Relaxed structures: amorphous SiO2/HfO2 with an oxide layer of 75% Ba and 25% Te

Each slab has the added oxide between SiO2 below and HfO2 above. Learned potentials melted, quenched and relaxed it. DFT then relaxed only its middle, for up to 12 steps.

A slab (Ba6Hf24O106Si24Te2), relaxed in r2SCAN:
162
Lattice="10.5 0 0 0 10.5 0 0 0 30" pbc="T T F"
O 5.676 0.878 5.253
O 5.989 3.707 5.385
O 4.788 8.552 5.468
O 7.83 5.786 5.66
O 5.156 6.067 6.015
Si 5.959 2.256 6.135
O -0.001 6.681 6.107
O 2.629 6.923 6.147
Si 5.198 10.013 6.072
Si 6.423 5.077 6.161
Si 4.192 7.309 6.375
O 2.158 2.069 6.529
O 1.403 4.589 6.524
Si 8.938 6.659 6.515
O 8.448 8.192 6.508
O 8.978 0.225 6.743
O 3.774 10.405 6.741
O 7.445 2.252 6.758
Si 1.363 6.176 6.847
O 10.113 2.678 7.051
O 6.44 9.789 7.093
O 4.737 2.256 7.235
Si 1.163 3.161 7.211
Si 3.377 1.341 7.325
Si 8.029 9.513 7.301
Si 8.837 1.728 7.355
O 6.666 4.734 7.755
O 8.926 6.031 8.025
O 4.245 7.67 7.972
O 1.363 6.406 8.475
O 6.693 7.176 8.596
Si 7.486 5.762 8.709
O 2.813 1.052 8.822
O 1.645 3.34 8.766
O 8.263 9.516 8.911
O 8.643 1.626 8.963
Si 5.213 7.354 9.213
Si 2.139 2.199 9.801
Si 8.822 0.21 9.901
Si 0.949 6.401 10.009
O 4.77 6.041 10.081
O 7.661 5.145 10.185
O 5.029 8.631 10.185
O 10.246 5.398 10.281
O 10.384 10.213 10.291
O 0.768 2.027 10.652
O 0.603 7.818 10.669
O 2.212 5.788 10.788
O 3.217 2.616 10.958
O 2.551 9.559 11.038
O 7.943 0.279 11.211
Si 8.942 5.177 11.211
Si 0.922 9.325 11.188
Si 3.696 6.037 11.31
Si 4.051 8.984 11.484
O 9.283 3.659 11.793
Si 0.117 2.744 11.942
O 3.803 7.442 12.103
O 3.888 4.732 12.261
Si 2.967 3.39 12.391
O 8.735 6.247 12.354
O 4.946 9.876 12.418
Ba 6.218 1.641 12.63
O 1.35 3.674 12.572
Ba 7.46 8.652 12.72
O 0.591 9.405 12.783
O 10.252 1.551 12.927
O 3.506 2.576 13.661
O 8.065 0.486 14.149
Ba 0.162 5.823 14.174
Si 9.492 1.164 14.303
O 7.155 3.557 14.397
Te 5.802 5.277 14.391
Si 0.989 9.523 14.4
O 2.443 10.184 14.664
O 6.849 6.8 14.772
O 3.881 5.881 14.875
O 5.269 0.766 15.034
O 10.487 0.156 15.104
O 9.502 2.587 15.146
O 0.685 8.11 15.06
Hf 3.512 1.26 15.231
Si 8.181 3.467 15.666
O 8.751 4.957 16
O 5.904 4.91 16.241
O 1.504 5.139 16.251
Te 3.326 5.282 16.637
Ba 6.99 0.085 16.657
Hf 7.369 6.262 16.921
O 7.737 2.65 16.997
O 7.573 8.156 16.986
O 3.333 2.024 17.075
O 3.243 6.988 17.454
Ba 0.574 2.805 17.616
Ba 0.528 7.878 17.714
O 8.758 6.428 18.466
O 5.98 6.712 18.598
O 2.586 9.226 18.736
O 5.817 1.508 18.786
O 2.51 4.043 18.767
O 5.747 4.063 18.816
O 5.829 9.283 18.832
O 9.11 9.389 18.801
O 9.204 3.83 18.941
Hf 4.123 2.75 18.959
Hf 4.182 8.012 19.025
Hf 7.438 2.884 19.078
Hf 7.596 8.054 19.217
O 0.635 0.998 19.641
O 0.652 6.324 19.828
O 3.771 1.222 20.2
O 7.866 1.257 20.161
Hf 5.789 0.139 20.338
Hf 9.38 5.319 20.252
O 3.917 6.482 20.266
Hf 2.206 10.373 20.317
Hf 9.495 0.024 20.357
Hf 2.17 5.156 20.398
Hf 5.8 5.408 20.369
O 7.566 6.557 20.651
O 4.117 3.946 20.816
O 7.416 4.009 20.809
O 4.156 9.231 20.808
O 0.545 4.039 20.906
O 0.563 9.252 20.9
O 7.47 9.325 20.857
O 2.301 5.176 22.481
O 5.798 5.179 22.481
O 9.292 5.18 22.481
O 2.3 10.426 22.482
O 5.8 10.43 22.482
O 9.292 10.431 22.483
O 2.304 2.65 22.673
O 5.805 2.653 22.678
O 9.304 2.654 22.679
O 2.305 7.901 22.674
O 5.805 7.903 22.679
O 9.303 7.905 22.679
Hf 0.554 3.767 22.965
Hf 4.054 3.768 22.965
Hf 7.553 3.77 22.968
Hf 0.555 9.017 22.966
Hf 4.055 9.017 22.967
Hf 7.553 9.02 22.97
Hf 2.304 1.181 24.065
Hf 5.804 1.182 24.068
Hf 9.303 1.184 24.068
Hf 2.305 6.43 24.064
Hf 5.804 6.43 24.067
Hf 9.303 6.433 24.067
O 0.551 5.138 24.433
O 4.054 5.136 24.437
O 7.549 5.14 24.44
O 0.551 10.388 24.435
O 4.055 10.387 24.438
O 7.549 10.391 24.442
O 0.557 2.329 24.492
O 4.052 2.329 24.492
O 7.555 2.332 24.494
O 0.557 7.578 24.491
O 4.054 7.578 24.493
O 7.555 7.582 24.494

A slab (Ba6Hf24O106Si24Te2), relaxed in r2SCAN:
162
Lattice="10.5 0 0 0 10.5 0 0 0 30" pbc="T T F"
O 1.223 1.496 5.441
O 0.797 4.043 5.434
O 8.543 4.627 5.41
O 10.306 6.548 5.432
O 3.434 2.932 5.726
O 5.775 4.204 5.671
O 0.224 9.252 5.77
Si 10.056 5 5.915
Si 1.808 2.898 6.05
Si 1.114 0.074 6.223
Si 7.151 4.893 6.234
O 6.842 6.506 6.266
O 2.092 7.518 6.262
Si 0.482 7.724 6.314
O 2.669 10.062 6.276
Si 4.738 3.371 6.628
O 4.549 8.046 6.572
Si 3.081 8.616 6.91
Si 5.918 7.465 7.203
O 5.706 2.26 7.399
O 10.038 4.964 7.546
O 0.391 0.531 7.591
O 1.788 3.089 7.688
O 7.397 4.171 7.681
O 6.677 8.809 7.685
O 8.363 1.619 7.776
O 4.088 4.281 7.825
O 0.072 7.45 7.89
Si 7.131 2.637 8.165
Si 9.507 0.617 8.398
O 1.87 5.605 8.55
O 5.611 6.534 8.496
O 2.691 8.867 8.475
O 8.942 9.605 8.503
Si 2.647 4.184 8.56
Si 0.286 5.98 8.57
Si 7.537 9.067 9.031
O 6.808 2.431 9.736
O 9.846 1.161 9.882
O 3.175 3.891 10.034
Si 5.793 7.011 10.043
O 7.303 7.783 10.003
Si 2.995 8.408 10.049
O 6.961 10.305 10.018
O 10.366 5.896 10.113
O 4.591 8.101 10.261
O 2.167 7.119 10.567
Si 6.58 1.214 10.791
O 1.521 2.326 10.968
O 2.53 9.597 11.029
Si 0.11 1.611 11.23
O 5.834 5.887 11.161
Si 0.984 6.253 11.287
Si 2.449 3.564 11.411
O 5.088 1.202 11.459
O 1.661 4.884 11.926
O 9.777 2.732 12.015
O 0.438 0.256 12.069
O 7.56 1.474 12.055
O 7.538 4.165 12.119
Ba 8.869 8.633 12.235
O 0.258 7.005 12.442
O 3.537 3.132 12.525
Si 1.901 10.063 12.466
Si 6.654 5.487 12.575
Si 8.28 2.838 12.66
Si 4.244 1.644 12.798
O 2.923 0.717 12.989
O 7.52 6.76 13.021
O 1.672 9.1 13.69
O 5.716 5.138 13.819
O 4.929 1.698 14.23
O 8.438 2.813 14.248
O 8.518 10.162 14.265
Ba 1.28 6.785 14.724
O 9.476 7.766 15.147
Ba 3.963 4.165 15.204
Te 10.33 3.393 15.364
Te 9.79 9.584 15.453
Ba 6.916 6.898 15.578
O 0.148 1.604 15.65
O 3.803 6.709 15.71
Ba 7.019 1.389 15.886
Ba 2.716 0.685 15.959
O 8.943 3.837 16.591
O 1.352 3.897 16.551
Si 3.682 7.916 16.72
O 2.209 8.675 16.69
O 4.966 8.932 16.667
O 5.53 3.284 16.896
O 8.546 9.679 16.855
O 2.882 2.187 18.171
O 3.696 7.534 18.334
O 7.038 5.326 18.414
O 6.811 0.04 18.521
O 0.095 5.275 18.523
O 7.093 7.997 18.496
O 10.433 7.95 18.49
O 0.159 10.404 18.544
Hf 8.851 4.176 18.587
O 3.575 4.814 18.611
O 3.489 10.165 18.593
Hf 1.709 3.774 18.715
Hf 5.494 3.899 18.697
Hf 1.705 9.02 18.762
Hf 5.33 9.092 18.801
Hf 8.812 9.202 18.821
O 10.239 2.743 18.943
O 7.438 2.816 19.127
Hf 3.404 1.218 19.928
O 5.09 2.356 19.956
Hf 3.57 6.314 20.041
Hf 0.179 1.192 20.092
Hf 6.815 1.207 20.096
Hf 0.039 6.561 20.058
Hf 7.045 6.608 20.06
O 1.863 7.618 20.173
O 5.259 7.664 20.267
O 8.757 0.176 20.403
O 1.803 2.428 20.376
O 8.783 7.753 20.358
O 1.78 5.128 20.489
O 5.352 5.16 20.513
O 8.786 5.167 20.472
O 1.761 10.342 20.503
O 5.227 10.374 20.528
O 0.015 1.054 22.177
O 3.522 1.051 22.172
O 7.027 1.051 22.172
O 0.025 6.307 22.186
O 3.531 6.306 22.177
O 7.026 6.304 22.181
O 0.022 3.78 22.375
O 3.526 3.778 22.362
O 7.025 3.776 22.371
O 0.02 9.026 22.378
O 3.521 9.026 22.371
O 7.025 9.023 22.373
Hf 1.776 4.896 22.661
Hf 5.275 4.895 22.659
Hf 8.773 4.896 22.667
Hf 1.771 10.143 22.66
Hf 5.274 10.14 22.654
Hf 8.771 10.143 22.661
Hf 0.021 2.308 23.761
Hf 3.523 2.308 23.753
Hf 7.022 2.304 23.758
Hf 0.022 7.559 23.771
Hf 3.524 7.557 23.764
Hf 7.023 7.556 23.767
O 1.771 1.016 24.128
O 5.274 1.012 24.123
O 8.769 1.013 24.134
O 1.781 6.265 24.136
O 5.274 6.262 24.137
O 8.772 6.264 24.143
O 1.776 3.456 24.183
O 5.27 3.454 24.184
O 8.771 3.455 24.191
O 1.772 8.708 24.191
O 5.273 8.706 24.187
O 8.771 8.707 24.195

A slab (Ba6Hf24O106Si24Te2), relaxed in r2SCAN:
162
Lattice="10.5 0 0 0 10.5 0 0 0 30" pbc="T T F"
O 5.078 5.465 5.326
O 4.267 8.167 5.273
O 4.216 2.88 5.401
O 3.462 0.288 5.516
O 9.48 2.924 5.713
O 1.594 2.156 5.795
O 6.843 3.628 5.765
O 1.657 8.867 5.912
Si 5.261 3.991 6.026
Si 5.203 6.975 5.952
Si 3.259 9.254 6.023
O 10.28 0.239 6.148
Si 3.172 1.799 6.072
O 6.788 7.422 6.054
O 8.656 5.58 6.235
Si 0.085 1.847 6.344
Si 8.335 3.964 6.34
O 9.494 8.159 6.284
Si 0.212 9.227 6.635
Si 8.275 7.118 6.716
O 4.516 6.729 7.392
O 4.916 3.97 7.638
O 3.715 9.208 7.593
O 3.427 1.845 7.683
O 0.013 2.103 7.946
O 8.313 3.641 7.92
O 8.092 7.309 8.336
O 0.502 9.185 8.254
Si 3.869 7.798 8.391
Si 4.4 2.756 8.612
Si 9.313 2.744 8.814
O 2.362 7.375 8.819
O 5.733 1.923 9.007
Si 1.05 8.136 9.361
O 10.397 7.052 9.584
O 4.974 8.126 9.552
O 8.262 1.726 9.682
Si 8.792 6.985 9.771
O 10.118 3.562 9.945
O 3.816 3.152 10.068
Si 6.703 1.459 10.15
O 8.501 5.512 10.333
O 6.411 10.37 10.308
O 1.419 8.899 10.75
Si 5.322 9.229 10.704
O 8.319 8.019 10.916
Si 9.46 4.467 11.128
O 3.871 9.732 11.236
O 5.991 2.216 11.443
Si 4.604 3.139 11.52
O 4.994 4.692 11.761
O 3.204 7.144 11.843
Si 2.715 8.662 11.777
O 8.533 3.549 12.035
O 0.155 5.095 12.041
O 6.025 8.573 12.003
Si 7.537 7.999 12.376
O 3.593 2.499 12.627
Te 4.945 6.237 12.915
Ba 10.28 10.446 12.869
O 7.195 6.557 13.038
O 2.151 9.252 13.162
O 8.268 9.012 13.361
Si 8.387 3.307 13.66
Si 0.407 4.929 13.656
O 8.873 1.779 13.88
O 1.541 3.735 13.905
Si 2.704 2.584 14.027
O 6.846 3.534 14.039
Ba 6.64 0.632 14.321
O 9.503 4.39 14.302
O 0.767 6.374 14.28
O 1.999 1.056 14.372
O 4.508 5.254 14.4
Te 3.266 9.904 14.8
O 3.647 2.766 15.27
O 2.361 8.499 15.614
Hf 5.404 3.805 15.692
Ba 7.951 7.068 15.739
Si 1.058 7.291 15.69
O 5.425 7.984 15.971
O 10.285 8.197 15.98
O 6.376 2.181 16.276
O 6.907 4.842 16.509
O 7.143 9.854 16.465
O 1.675 6.266 16.7
O 4.299 10.26 16.725
Si 5.7 9.28 16.884
O 9.312 2.921 17.224
Ba 1.267 3.763 17.157
Hf 7.482 3.174 17.623
O 4.662 3.966 17.596
Ba 9.434 10.419 17.774
Ba 4.019 6.64 17.907
O 5.622 8.996 18.505
O 2.939 8.755 18.992
O 2.838 1.524 19.062
O 5.369 1.548 19.115
O 7.831 4.523 19.131
O 0.229 1.662 19.185
O 7.948 1.724 19.151
O 0.086 4.749 19.21
O 2.735 4.703 19.195
O 8.301 8.467 19.2
Hf 4.122 10.395 19.276
Hf 4.072 3.17 19.418
Hf 9.534 3.177 19.761
O 5.771 6.664 20.165
Hf 6.643 8.472 20.416
O 0.488 7.04 20.545
O 0.45 9.755 20.46
Hf 1.513 1.485 20.71
Hf 6.7 1.529 20.692
O 5.628 3.482 20.676
Hf 1.437 5.021 20.672
Hf 2.054 8.393 20.711
Hf 6.875 5.105 20.751
Hf 9.526 8.397 20.766
O 5.573 10.168 20.757
O 2.937 10.297 21.137
O 2.911 3.047 21.183
O 0.4 3.191 21.232
O 2.881 6.63 21.235
O 8.142 10.007 21.247
O 8.096 3.154 21.293
O 8.147 6.814 21.264
O 1.643 1.434 22.862
O 6.893 1.431 22.863
O 1.643 4.932 22.864
O 6.89 4.933 22.864
O 1.643 8.433 22.861
O 6.893 8.429 22.862
O 4.171 1.433 23.063
O 9.423 1.43 23.062
O 4.171 4.936 23.062
O 9.421 4.927 23.063
O 4.172 8.434 23.061
O 9.421 8.431 23.06
Hf 3.06 3.184 23.347
Hf 8.31 3.179 23.348
Hf 3.059 6.685 23.347
Hf 8.31 6.68 23.347
Hf 3.06 10.182 23.347
Hf 8.311 10.181 23.347
Hf 0.399 1.429 24.45
Hf 5.646 1.431 24.449
Hf 0.397 4.928 24.45
Hf 0.396 8.429 24.448
Hf 5.648 8.431 24.449
Hf 5.645 4.933 24.451
O 1.694 3.18 24.82
O 6.941 3.181 24.819
O 1.694 6.683 24.821
O 6.945 6.684 24.822
O 1.694 10.181 24.82
O 6.943 10.184 24.819
O 4.5 3.185 24.875
O 9.753 3.178 24.875
O 4.503 6.685 24.874
O 9.754 6.679 24.872
O 4.502 10.181 24.874
O 9.753 10.179 24.874

A slab (Ba6Hf24O106Si24Te2), relaxed in r2SCAN:
162
Lattice="10.5 0 0 0 10.5 0 0 0 30" pbc="T T F"
O 6.141 0.869 5.306
O 4.824 8.987 5.426
O 6.362 3.542 5.532
O 5.346 5.989 5.484
O 8.602 1.873 5.593
O 3.577 0.885 5.926
Si 7.016 2.098 5.933
Si 4.957 0.007 6.034
O 0.947 1.643 6.066
O 10.083 3.88 6.055
O 9.335 6.486 6.117
Si 5.143 7.518 6.094
O 1.465 5.712 6.16
Si 9.977 2.309 6.401
Si 5.979 4.816 6.462
Si 10.425 5.354 6.612
O 6.708 7.78 6.574
Si 2.174 0.802 6.746
O 1.809 9.721 6.718
Si 7.979 6.825 6.992
O 3.753 7.246 6.957
O 7.331 5.355 7.181
Si 2.366 6.455 7.311
O 6.782 2.084 7.545
O 5.356 10.391 7.631
O 5.014 4.557 7.742
O 9.706 1.882 7.948
O 1.222 7.476 7.856
Si 1.21 9.049 8.066
O 10.347 5.186 8.227
O 2.41 1.189 8.343
O 8.545 7.534 8.312
O 10.334 9.829 8.341
Si 6.513 0.741 8.402
O 2.702 5.34 8.438
O 7.905 10.429 8.421
Si 9.359 0.531 8.782
Si 4.13 4.897 9.059
O 2.008 9.479 9.478
Si 2.331 0.577 9.82
O 4.646 6.214 9.837
O 6.07 1.032 9.931
Si 0.088 5.067 9.857
Si 8.558 7.359 9.951
O 4.116 3.639 10.056
O 10.105 3.562 10.229
O 9.347 0.998 10.31
O 7.192 6.543 10.329
O 9.685 6.257 10.43
O 3.653 0.444 10.725
O 1.316 1.527 10.652
O 1.467 5.226 10.773
O 8.788 8.677 10.758
Si 10.329 2.139 10.921
Si 5.778 6.33 11.002
Si 5.144 0.837 11.25
Si 4.572 3.751 11.634
O 5.747 4.876 11.765
O 5.303 7.581 11.884
O 5.084 2.265 12.039
Ba 2.524 8.493 12.098
O 5.665 10.162 12.223
O 9.734 2.148 12.421
Si 1.845 5.017 12.384
O 3.303 4.262 12.469
Ba 8.682 10.133 12.718
O 0.923 10.186 12.932
O 0.827 3.96 13.035
Si 5.607 8.678 13.1
O 1.822 6.37 13.22
Si 10.301 2.945 13.749
O 7.039 8.476 13.75
O 4.347 8.604 14.053
Ba 8.708 6.334 14.353
Si 0.901 0.139 14.469
O 0.552 1.78 14.623
O 9.216 3.702 14.606
O 10.175 9.827 15.141
O 6.396 5.654 15.156
O 2.289 10.403 15.239
Ba 2.574 6.962 15.866
O 8.597 7.771 16.292
Te 5.987 4.481 16.494
Ba 6.217 8.662 16.544
Te 2.683 1.1 16.89
Hf 9.76 9.124 17.021
Ba 10.017 3.095 17.064
O 1.097 5.099 17.146
O 4.648 5.618 17.236
O 8.085 10.315 17.323
O 4.132 10.47 17.275
O 0.891 0.505 17.417
O 0.792 7.817 17.413
O 7.477 4.736 17.638
Hf 0.715 6.209 18.681
O 2.718 1.542 18.841
O 6.187 1.536 19.08
O 9.421 1.724 19.105
O 2.677 6.725 19.108
O 9.356 7.087 19.07
O 6.05 9.492 19.078
O 9.821 9.666 19.139
O 6.228 6.752 19.202
Hf 7.836 0.268 19.264
O 2.583 9.609 19.331
Hf 4.453 5.798 19.359
Hf 4.384 0.218 19.501
O 9.928 4.55 19.469
Hf 8.027 5.624 19.506
Hf 0.965 0.391 19.608
O 4.892 4.033 19.82
Hf 6.051 2.698 20.715
Hf 9.479 2.885 20.718
O 7.676 4.046 20.658
Hf 6.163 8.219 20.727
Hf 2.562 8.179 20.752
Hf 9.667 8.29 20.754
O 7.881 9.355 20.806
O 0.812 6.867 20.957
O 4.398 9.242 20.958
O 4.528 1.425 21.139
O 0.647 1.705 21.091
O 4.37 6.751 21.14
O 0.87 9.417 21.099
O 7.872 1.553 21.155
O 7.897 6.811 21.189
O 2.592 2.736 22.833
O 6.1 2.733 22.832
O 9.599 2.733 22.835
O 2.592 7.985 22.83
O 6.1 7.983 22.828
O 9.598 7.982 22.83
O 2.6 0.21 23.024
O 6.102 0.208 23.026
O 9.602 0.206 23.025
O 2.6 5.459 23.025
O 6.102 5.457 23.02
O 9.603 5.455 23.026
Hf 0.85 1.327 23.318
Hf 4.352 1.325 23.316
Hf 7.852 1.324 23.318
Hf 0.85 6.576 23.316
Hf 4.353 6.574 23.311
Hf 7.853 6.574 23.313
Hf 2.6 3.992 24.416
Hf 6.103 3.991 24.413
Hf 9.602 3.989 24.419
Hf 2.6 9.241 24.414
Hf 6.101 9.237 24.413
Hf 9.601 9.238 24.415
O 0.85 2.7 24.79
O 4.35 2.7 24.784
O 7.851 2.697 24.788
O 0.853 5.142 24.846
O 4.354 5.14 24.84
O 7.85 5.14 24.842
O 0.848 7.949 24.786
O 4.351 7.949 24.779
O 7.85 7.946 24.782
O 0.852 10.391 24.844
O 4.351 10.389 24.843
O 7.852 10.387 24.844

A slab (Ba6Hf24O106Si24Te2), relaxed in r2SCAN:
162
Lattice="10.5 0 0 0 10.5 0 0 0 30" pbc="T T F"
O 1.266 4.502 5.328
O 0.423 7.21 5.437
O 9.204 5.132 5.505
O 2.024 1.841 5.654
O 6.231 4.824 5.693
O 1.295 9.807 5.722
O 7.524 7.031 5.762
O 6.347 9.361 5.843
Si 0.225 5.643 5.893
O 9.134 9.117 5.877
O 3.734 3.728 6.037
Si 7.704 5.474 6.1
Si 2.143 3.384 6.157
Si 0.193 8.676 6.162
O 3.873 10.435 6.245
Si 7.675 8.526 6.324
Si 2.305 0.413 6.387
Si 4.957 4.532 6.722
Si 5.14 9.681 6.919
O 4.251 5.845 7.36
O 0.579 5.734 7.487
O 7.866 5.01 7.648
O 1.551 3.405 7.699
O 4.654 8.32 7.658
O 0.396 8.59 7.753
O 5.615 3.677 7.939
O 7.579 8.41 7.949
O 2.048 0.667 7.971
O 5.914 10.472 8.12
O 7.849 2.363 8.388
Si 4.088 7.032 8.448
Si 7.139 3.821 8.468
Si 1.022 4.642 8.611
O 2.556 7.418 8.798
Si 7.001 9.549 8.943
Si 1.189 8.236 9.101
O 8.191 0.035 9.417
O 0.173 1.337 9.438
Si 1.62 0.648 9.49
O 10.3 3.978 9.512
Si 7.773 1.54 9.797
O 2.098 5.002 9.784
O 4.919 6.676 9.763
O 0.177 7.323 9.947
O 7.216 4.375 9.986
O 1.561 9.572 9.966
O 6.438 8.952 10.334
Si 10.287 2.592 10.392
O 2.608 1.395 10.501
O 6.309 1.63 10.472
O 8.791 2.185 10.872
O 8.628 6.354 11.331
Si 7.529 5.143 11.35
Si 2.073 5.21 11.423
Si 4.813 6.622 11.367
Si 10.154 7.029 11.473
O 0.701 2.483 11.687
O 3.284 6.272 11.762
Si 5.518 1.56 11.895
O 6.069 5.735 11.859
O 0.674 5.813 11.94
Si 6.131 9.186 11.934
Si 2.477 2.269 11.96
O 4.225 2.458 11.992
O 5.138 10.485 12.109
O 4.974 8.014 12.177
O 2.478 3.938 12.288
O 10.316 8.279 12.418
O 7.962 4.195 12.561
Ba 2.502 9.175 12.771
O 7.279 9.108 12.997
O 6.49 1.975 13.119
O 2.31 1.325 13.255
Ba 10.063 0.527 13.452
Si 7.437 3.164 13.765
Ba 7.542 6.709 14.206
O 8.739 2.438 14.338
O 6.606 4.055 14.802
O 1.407 9.726 14.868
Ba 3.779 3.174 14.994
O 1.364 4.073 16.007
O 9.438 6.796 16.008
O 6.06 7.532 15.981
O 3.62 5.673 16.331
Ba 5.896 10.287 16.338
Ba 9.11 3.488 16.608
Hf 2.035 10.098 16.649
Te 1.746 5.734 16.705
Te 9.52 8.46 16.815
O 3.582 8.71 16.85
O 0.528 0.996 17.046
O 3.548 1.095 16.962
O 7.338 1.647 17.267
Hf 4.753 7.189 17.296
O 0.772 8.548 17.391
O 1.984 5.274 18.513
O 8.87 7.941 18.513
O 6.002 8.306 18.535
O 8.61 5.24 18.673
O 5.631 5.693 18.689
O 2.076 10.344 18.868
O 9.059 10.475 18.895
O 5.539 0.432 18.954
Hf 0.316 1.109 18.997
Hf 3.648 1.288 19.029
Hf 7.491 1.362 19.164
O 9.404 2.563 19.241
Hf 7.321 6.758 19.174
O 4.206 3.139 19.453
O 1.794 2.407 19.597
O 7.04 3.058 20.153
Hf 2.101 4.284 20.245
O 3.826 8.194 20.186
Hf 8.896 4.202 20.299
Hf 5.464 4.403 20.279
Hf 5.547 9.319 20.322
O 0.377 8.073 20.432
Hf 9.181 9.126 20.428
Hf 2.087 9.072 20.471
O 7.362 8.1 20.665
O 3.775 0.211 20.838
O 0.271 4.925 20.772
O 7.265 5.493 20.849
O 0.279 0.123 20.856
O 7.291 0.128 20.863
O 3.734 5.301 20.891
O 2.031 4.197 22.487
O 5.534 4.189 22.49
O 9.03 4.192 22.487
O 2.026 9.443 22.487
O 5.532 9.44 22.492
O 9.022 9.443 22.49
O 2.031 1.467 22.689
O 5.531 1.464 22.695
O 9.029 1.468 22.691
O 2.029 6.72 22.673
O 5.528 6.713 22.68
O 9.026 6.717 22.677
Hf 0.278 0.353 22.976
Hf 3.779 0.353 22.983
Hf 7.28 0.35 22.984
Hf 0.277 5.602 22.965
Hf 3.777 5.6 22.971
Hf 7.278 5.598 22.971
Hf 2.031 2.939 24.073
Hf 5.533 2.935 24.077
Hf 9.033 2.938 24.075
Hf 2.027 8.183 24.066
Hf 5.529 8.181 24.071
Hf 9.027 8.182 24.069
O 0.28 4.228 24.438
O 3.778 4.226 24.442
O 7.283 4.226 24.445
O 0.274 9.472 24.441
O 3.774 9.471 24.445
O 0.282 1.787 24.504
O 3.78 1.787 24.509
O 7.282 1.785 24.512
O 0.279 7.032 24.493
O 3.775 7.031 24.497
O 7.278 7.029 24.497
O 7.276 9.47 24.45

A slab (Ba6Hf24O106Si24Te2), relaxed in r2SCAN:
162
Lattice="10.5 0 0 0 10.5 0 0 0 30" pbc="T T F"
O 4.432 2.27 5.258
O 1.666 3.479 5.375
O 6.175 0.134 5.543
O 9.395 3.806 5.602
O 7.003 2.709 5.676
O 8.606 9.774 5.927
Si 5.783 1.675 5.985
Si 3.135 2.977 5.991
O 7.207 5.324 6.218
O 6.801 7.912 6.2
O 0.163 8.031 6.25
Si 0.353 3.848 6.326
Si 7.929 3.869 6.329
Si 7.053 9.508 6.37
O 0.58 0.2 6.484
O 3.737 4.37 6.556
O 2.503 6.864 6.703
Si 10.016 9.482 6.667
O 0.433 5.36 6.943
O 2.725 1.775 6.996
Si 6.63 6.561 7.105
Si 0.928 6.899 7.156
Si 3.577 5.791 7.302
O 5.041 6.431 7.394
Si 1.262 1.297 7.486
O 0.365 2.667 7.473
O 5.627 1.62 7.62
O 8.175 3.65 7.915
O 6.676 9.743 7.942
O 9.646 9.429 8.235
O 7.392 6.573 8.55
Si 6.426 0.661 8.677
O 2.892 5.455 8.733
O 0.65 7.372 8.711
O 1.536 0.612 8.915
O 7.923 1.244 8.94
Si 8.207 2.812 9.272
Si 10.136 8.446 9.398
O 9.733 2.772 9.855
O 9.396 5.316 10.027
Si 8.126 6.326 9.962
O 5.643 0.521 10.058
O 3.095 9.432 10.087
O 7.093 3.392 10.286
O 4.659 4.55 10.348
O 8.935 7.761 10.271
Si 1.774 10.312 10.268
O 1.429 4.544 10.363
Si 3.122 5.234 10.408
O 0.464 9.329 10.511
Si 10.398 4.112 10.551
O 3.362 6.904 10.626
O 6.961 5.911 11
Si 6.097 4.44 11.145
Si 3.723 8.346 11.128
O 5.247 8.815 11.425
O 1.847 0.751 11.604
Si 5.663 10.43 11.57
O 10.068 3.732 12.079
O 2.944 5.098 12.158
O 4.447 0.762 12.321
Ba 0.679 6.966 12.346
Ba 9.374 1.009 12.404
O 7.019 10.472 12.372
O 2.9 8.601 12.514
O 5.996 4.034 12.654
Si 2.936 1.123 12.791
O 2.782 2.654 13.186
O 9.049 6.061 13.445
Si 2.659 4.297 13.527
Ba 7.276 7.947 13.62
O 9.917 9.126 13.596
Hf 9.628 4.32 13.924
O 1.15 4.82 14.014
O 2.721 0.161 14.132
Si 3.068 9.002 14.097
O 8.233 2.751 14.302
O 0.191 2.278 14.53
Ba 5.543 2.73 14.734
O 1.706 8.305 14.676
O 4.452 8.625 14.726
O 3.567 4.524 14.822
Si 0.212 8.982 14.98
O 0.351 10.325 15.845
Te 9.394 2.162 15.88
O 10.083 7.775 15.924
O 7.571 9.27 16.04
O 9.46 4.15 16.151
O 7.583 6.671 16.261
Ba 1.719 4.855 16.646
Hf 2.018 0.69 16.734
O 3.628 1.832 16.852
O 7.104 3.067 17.084
Te 8.592 8.113 17.088
O 0.666 2.255 17.15
Ba 5.114 8.193 17.174
O 2.562 9.281 17.256
Hf 7.717 4.98 17.459
O 6.012 5.765 18.262
O 9.178 6.083 18.329
O 5.679 0.791 18.581
O 2.095 0.813 18.786
O 9.127 1.345 18.794
O 2.167 6.752 18.772
Hf 7.191 2.164 18.947
Hf 3.925 1.988 18.95
Hf 2.129 8.764 19.095
Hf 0.564 2.206 19.236
O 2.542 3.535 19.175
O 7.889 4.052 19.417
O 5.425 3.268 19.544
O 0.169 9.195 19.457
O 4.119 8.944 19.634
O 7.428 9.259 19.737
O 0.213 4.06 19.875
Hf 5.779 5.155 20.159
Hf 2.07 5.295 20.206
Hf 9.239 5.456 20.232
Hf 9.157 10.254 20.225
Hf 5.64 10.104 20.296
O 4.139 1.06 20.702
O 7.349 1.129 20.743
O 3.976 5.898 20.657
O 0.208 1.118 20.797
O 7.405 6.24 20.769
O 0.445 6.415 20.786
O 2.173 5.039 22.378
O 5.672 5.041 22.376
O 9.182 5.04 22.378
O 2.174 10.289 22.377
O 5.675 10.293 22.377
O 9.182 10.289 22.378
O 2.174 2.317 22.573
O 5.67 2.32 22.57
O 9.171 2.317 22.575
O 2.17 7.567 22.577
O 5.67 7.569 22.573
O 9.167 7.566 22.576
Hf 0.422 1.204 22.861
Hf 3.921 1.205 22.86
Hf 7.42 1.207 22.862
Hf 0.419 6.454 22.864
Hf 3.919 6.456 22.862
Hf 7.418 6.456 22.864
Hf 2.173 3.79 23.962
Hf 5.671 3.791 23.961
Hf 9.174 3.791 23.962
Hf 2.171 9.041 23.963
Hf 5.671 9.042 23.962
Hf 9.171 9.04 23.962
O 0.423 5.085 24.337
O 3.921 5.087 24.335
O 7.422 5.085 24.332
O 0.423 10.334 24.335
O 3.921 10.336 24.333
O 7.423 10.336 24.332
O 0.423 2.644 24.385
O 3.923 2.645 24.387
O 7.419 2.646 24.386
O 0.418 7.894 24.387
O 3.921 7.896 24.388
O 7.417 7.894 24.39
